Relaxed surfaces of Zr4AlC2 (Cmcm)

Miller indices refer to the conventional cell with roughly a = 3.4 Å, b = 11.5 Å, c = 12.0 Å. A slab's termination, or an adsorbate's site, needn't be the most stable one. Unless it was free, the lattice is the bulk crystal's, which may come from another functional.

A (001) slab (2 Al, 4 C and 8 Zr atoms), relaxed in r2SCAN with the first 7 atoms held:
14
Lattice="3.4246 0 0 1.7123 5.7124 0 0 0 25.2464" pbc="T T F"
Zr 3.425 2.959 6.263
C 1.712 1.636 6.827
Zr 3.425 0.037 7.616
C 3.425 4.169 8.151
Zr 1.712 2.775 8.801
Al 3.425 1.255 10.505
Zr 3.425 4.797 10.505
Zr 1.712 2.735 12.253
C 3.425 4.157 12.781
Zr 3.425 0.015 13.463
C 1.712 1.545 14.192
Zr 3.425 3.023 14.775
Zr 1.712 0.952 16.304
Al 1.712 4.39 16.607

A (001) slab with H added as an adsorbate (6 Al, 12 C, 1 H and 24 Zr atoms), relaxed in r2SCAN with the first 21 atoms held:
43
Lattice="5.1369 5.7124 0 -5.1369 5.7124 0 0 0 25.2464" pbc="T T F"
Al -1.712 4.388 6.14
Al 1.712 4.388 6.14
Al 0 10.1 6.14
Zr -3.425 6.665 6.435
Zr 0 6.665 6.435
Zr 3.425 6.665 6.435
Zr 0 3.015 7.972
Zr -1.712 8.728 7.972
Zr 1.712 8.728 7.972
C -3.425 7.254 8.554
C 0 7.254 8.554
C 3.425 7.254 8.554
Zr 0 0 9.246
Zr -1.712 5.712 9.246
Zr 1.712 5.712 9.246
C -3.425 4.156 9.962
C 0 4.156 9.962
C 3.425 4.156 9.962
Zr -1.712 2.731 10.505
Zr 1.712 2.731 10.505
Zr 0 8.443 10.505
Al -0.008 1.244 12.244
Zr -3.425 4.79 12.237
Zr 0.009 4.804 12.231
Zr 3.416 4.804 12.231
Al -1.704 6.956 12.244
Al 1.712 6.981 12.26
Zr 1.712 2.765 13.908
Zr -1.708 2.768 13.965
Zr -0.004 8.481 13.965
C -3.425 4.162 14.612
C 0.004 4.172 14.576
C 3.421 4.172 14.576
Zr 0.001 0.058 15.121
Zr -1.713 5.77 15.121
Zr 1.712 5.697 15.181
C -3.425 7.345 15.888
C 0.009 7.334 15.939
C 3.415 7.334 15.939
Zr 0.049 2.997 16.466
Zr 1.712 8.641 16.497
Zr -1.761 8.709 16.466
H 1.712 4.335 16.977

A (001) slab with H added as an adsorbate (6 Al, 12 C, 1 H and 24 Zr atoms), relaxed in r2SCAN with the first 21 atoms held:
43
Lattice="5.1369 5.7124 0 -5.1369 5.7124 0 0 0 25.2464" pbc="T T F"
Zr 0 2.959 6.263
Zr -1.712 8.672 6.263
Zr 1.712 8.672 6.263
C -3.425 7.348 6.827
C 0 7.348 6.827
C 3.425 7.348 6.827
Zr 0 0.037 7.616
Zr -1.712 5.749 7.616
Zr 1.712 5.749 7.616
C -3.425 4.169 8.151
C 0 4.169 8.151
C 3.425 4.169 8.151
Zr -1.712 2.775 8.801
Zr 1.712 2.775 8.801
Zr 0 8.487 8.801
Al 0 1.255 10.505
Zr -3.425 4.797 10.505
Zr 0 4.797 10.505
Zr 3.425 4.797 10.505
Al -1.712 6.967 10.505
Al 1.712 6.967 10.505
Zr -1.717 2.74 12.258
Zr 1.712 2.732 12.261
Zr 0.005 8.453 12.258
C -3.425 4.169 12.768
C -0.004 4.154 12.783
C 3.428 4.154 12.783
Zr 1.712 5.722 13.439
Zr -0.001 0.013 13.466
Zr -1.711 5.726 13.466
C -3.425 7.259 14.211
C 0.012 7.259 14.186
C 3.412 7.259 14.186
Zr -0.006 3.022 14.787
Zr -1.706 8.735 14.787
Zr 1.712 8.751 14.802
Zr 0.028 6.607 16.275
Zr 3.397 6.607 16.275
Zr -3.425 6.685 16.334
Al -1.718 4.432 16.588
Al 1.712 4.35 16.635
H 1.712 7.688 16.629
Al 0.005 10.144 16.588
